Relaxed point defects in CeSn3O8 (Immm)

Each is one defect in a periodic cell, named by the atoms that it adds and removes. Nearby atoms may have rearranged, and its site needn't be the most stable one. Unless it was free, the lattice is the bulk crystal's, which may come from another functional.

Sn in place of one O atom (Ce4O31Sn13, charge +1, atomic moments summing to 0.9 μB), loosely relaxed in r2SCAN:
48
Lattice="6.6258 0 6.8113 6.6258 0 -6.8113 6.6258 6.9301 0" pbc="T T T"
Ce 13.252 6.875 -6.699
O 8.574 3.421 -4.975
O 11.634 3.392 -4.726
O 13.252 5.623 -3.621
O 9.775 5.576 -3.381
Sn 11.453 6.664 -3.398
Sn 15.049 6.666 -3.398
O 9.853 1.225 -3.285
Ce 9.872 3.395 -3.209
Sn 6.626 2.017 -2.308
O 11.81 3.672 -2.083
O 14.694 3.672 -2.083
O 5.154 3.392 -1.905
O 8.1 3.39 -1.906
O 1.711 0.005 -1.371
O 11.541 0.003 -1.371
O 11.587 6.84 -1.356
O 14.917 6.841 -1.356
O 3.337 2.107 -0.25
O 9.917 2.107 -0.248
O 9.922 4.799 -0.167
O 16.58 4.799 -0.168
O 6.626 2.118 -0.138
Sn 11.547 3.382 -0.134
Sn 14.957 3.381 -0.134
Sn 9.939 6.924 -0.081
Sn 16.566 6.924 -0.082
O 13.252 2.16 -0.022
Sn 4.933 3.493 0.099
Sn 8.318 3.493 0.098
O 6.626 4.686 0.162
Ce 13.252 6.817 0.317
O 13.252 4.589 0.409
O 4.722 0.15 1.385
O 8.531 0.15 1.385
O 8.461 6.919 1.393
O 18.043 6.916 1.393
O 11.306 3.423 1.836
O 8.244 3.391 2.085
Sn 13.253 3.882 2.484
O 13.253 5.86 3.033
Sn 6.626 3.479 3.307
Sn 4.943 0.115 3.418
Sn 8.31 0.116 3.418
O 6.626 1.406 3.4
O 10.101 5.577 3.428
O 10.026 1.224 3.525
Ce 10.008 3.396 3.603

Sn in place of one O atom (Ce4O31Sn13, charge +5, atomic moments summing to 0.7 μB), loosely relaxed in r2SCAN:
48
Lattice="6.6258 0 6.8113 6.6258 0 -6.8113 6.6258 6.9301 0" pbc="T T T"
Ce 6.626 0.065 -6.545
O 8.141 3.372 -4.932
O 11.693 3.582 -4.858
Ce 9.894 3.249 -3.577
O 13.254 5.664 -3.62
Sn 11.359 6.441 -3.385
Sn 15.146 6.447 -3.384
O 9.632 5.444 -3.271
O 9.822 1.139 -3.193
O 5.299 3.197 -2.211
O 7.952 3.194 -2.21
O 11.68 3.654 -2.232
Sn 6.623 1.539 -1.93
O 5.115 0.06 -1.374
O 8.136 0.062 -1.375
O 1.715 0.059 -1.241
O 11.537 0.054 -1.241
O 13.25 2.204 -0.251
Sn 11.604 3.476 -0.199
Sn 14.9 3.472 -0.199
O 6.627 4.791 -0.212
O 3.358 2.221 -0.132
O 9.898 2.221 -0.134
Sn 4.941 3.624 -0.068
Sn 8.311 3.622 -0.069
O 9.991 4.874 -0.127
O 16.51 4.874 -0.129
Sn 3.343 0.087 -0.023
Sn 9.908 0.086 -0.025
O 6.624 2.149 -0.017
O 13.254 4.769 0.012
Ce 13.253 6.762 0.651
O 4.718 0.16 1.485
O 8.535 0.167 1.485
O 8.503 6.901 1.459
O 18 6.895 1.458
O 11.739 3.376 1.879
O 8.183 3.576 1.951
Sn 13.253 3.874 3.068
O 13.254 5.833 3.146
Ce 9.984 3.248 3.232
O 6.625 1.38 3.315
Sn 6.627 3.477 3.282
O 10.242 5.444 3.542
Sn 4.951 0.117 3.57
Sn 8.303 0.122 3.57
O 10.062 1.136 3.617
O 8.199 3.639 4.58

Sn in place of one O atom (Ce4O31Sn13, charge -1, atomic moments summing to 1 μB), loosely relaxed in r2SCAN:
48
Lattice="6.6258 0 6.8113 6.6258 0 -6.8113 6.6258 6.9301 0" pbc="T T T"
Ce 13.251 6.791 -6.551
O 8.606 3.578 -4.999
O 11.642 3.357 -4.787
O 13.253 5.611 -3.686
Sn 4.853 0.015 -3.334
Sn 8.401 0.011 -3.335
O 9.866 5.717 -3.312
O 10.053 1.392 -3.23
Ce 9.907 3.54 -3.212
Sn 6.624 1.987 -2.537
O 11.849 3.566 -2.082
O 8.094 3.413 -1.971
O 8.28 6.899 -1.332
O 18.224 6.899 -1.332
O 11.561 6.661 -1.216
O 14.943 6.661 -1.217
O 6.627 2.056 -0.282
O 3.338 2.048 -0.214
O 9.914 2.049 -0.215
O 9.885 4.711 -0.243
O 16.619 4.712 -0.244
Sn 11.538 3.337 -0.145
Sn 14.967 3.338 -0.145
Sn 9.93 6.845 -0.067
Sn 16.574 6.845 -0.068
Sn 4.953 3.409 0.03
Sn 8.298 3.411 0.031
O 13.253 2.135 0.123
O 6.625 4.608 0.129
Ce 13.252 6.822 0.341
O 13.251 4.572 0.358
O 4.723 0.087 1.432
O 8.53 0.086 1.432
O 8.533 6.885 1.386
O 17.969 6.883 1.386
O 11.271 3.575 1.813
O 8.238 3.358 2.024
Sn 13.251 3.897 2.4
O 13.254 5.818 3.068
Sn 6.629 3.542 3.25
O 6.626 1.415 3.336
Sn 4.967 0.138 3.46
Sn 8.286 0.141 3.46
O 10.014 5.715 3.498
O 9.825 1.395 3.581
Ce 9.97 3.543 3.598
O 8.031 3.566 4.73
O 11.781 3.413 4.84

One Ce vacancy (Ce7O64Sn24, charge -4), relaxed in r2SCAN:
95
Lattice="6.6258 6.9301 -6.8113 6.6258 6.9301 6.8113 6.6258 -6.9301 -6.8113" pbc="T T T"
Sn 11.598 0.007 -10.271
Ce 9.938 -3.457 -10.214
O 9.919 -1.292 -10.175
O 9.92 1.309 -10.166
Sn 13.252 3.452 -10.214
O 13.251 1.339 -10.085
O 11.726 3.502 -8.843
O 14.777 3.502 -8.843
O 8.395 0.008 -8.181
O 11.464 0.002 -8.184
Sn 8.202 -3.574 -6.811
O 6.627 -2.147 -6.802
O 9.914 -2.148 -6.807
Ce 6.626 0.004 -6.782
Sn 9.931 0.014 -6.811
Ce 13.252 0.018 -6.811
O 9.918 2.169 -6.818
O 13.252 2.193 -6.814
Sn 11.593 3.482 -6.811
Sn 14.911 3.482 -6.811
Sn 8.203 3.585 -6.81
O 6.629 4.793 -6.801
O 9.938 4.776 -6.806
O 13.252 4.759 -6.803
O 16.565 4.777 -6.805
Ce 13.252 6.951 -6.787
O 11.438 6.941 -5.464
O 15.065 6.942 -5.464
O 8.413 0.02 -5.425
O 11.464 0.011 -5.436
O 18.11 6.947 -5.4
O 8.393 6.953 -5.401
O 11.723 3.486 -4.779
O 14.78 3.487 -4.778
O 8.162 -3.45 -4.743
O 5.089 -3.448 -4.742
O 8.161 3.447 -4.742
O 5.092 3.45 -4.743
O 13.252 1.339 -3.524
Sn 8.279 6.938 -3.461
Ce 3.313 -3.458 -3.398
Ce 9.939 -3.458 -3.399
O 6.626 -1.31 -3.407
O 9.92 -1.295 -3.446
Sn 4.949 0.006 -3.37
Sn 8.303 0.007 -3.371
O 6.626 1.326 -3.376
O 9.922 1.307 -3.43
Sn 6.626 3.492 -3.4
Ce 9.939 3.473 -3.402
Sn 13.252 3.454 -3.41
O 9.957 5.638 -3.366
O 13.252 5.62 -3.435
Sn 11.575 6.937 -3.422
Sn 14.928 6.938 -3.422
O 9.958 8.239 -3.353
O 13.252 8.256 -3.441
Sn 11.599 0.005 -3.347
O 6.626 5.606 -3.291
O 11.72 3.5 -2.067
O 14.784 3.497 -2.067
O 11.722 10.388 -2.067
O 14.782 10.385 -2.067
O 5.098 3.467 -2.031
O 8.154 3.467 -2.031
O 1.769 -0.002 -1.407
O 11.484 -0.007 -1.406
O 8.414 6.932 -1.373
O 11.483 6.936 -1.37
O 4.827 -0.002 -1.333
O 8.425 0 -1.332
Sn 3.14 0.013 0.002
Sn 10.112 0.014 0.002
O 3.316 2.175 -0.009
O 6.626 2.204 -0.005
O 9.936 2.176 -0.009
O 13.249 2.153 -0.007
Sn 11.675 3.361 0
Sn 4.964 3.487 0
Sn 8.287 3.487 0
O 6.626 4.768 0.007
O 9.964 4.784 0.005
Sn 9.946 6.946 0
O 9.96 9.1 -0.006
O 13.251 9.09 -0.001
Sn 11.676 10.521 0.001
O 8.414 6.942 1.375
O 11.465 6.949 1.387
O 5.095 3.455 2.033
O 8.157 3.455 2.033
O 6.627 5.605 3.284
Sn 6.626 3.492 3.397
O 9.957 5.636 3.366
O 9.957 8.238 3.38
Sn 8.28 6.936 3.464
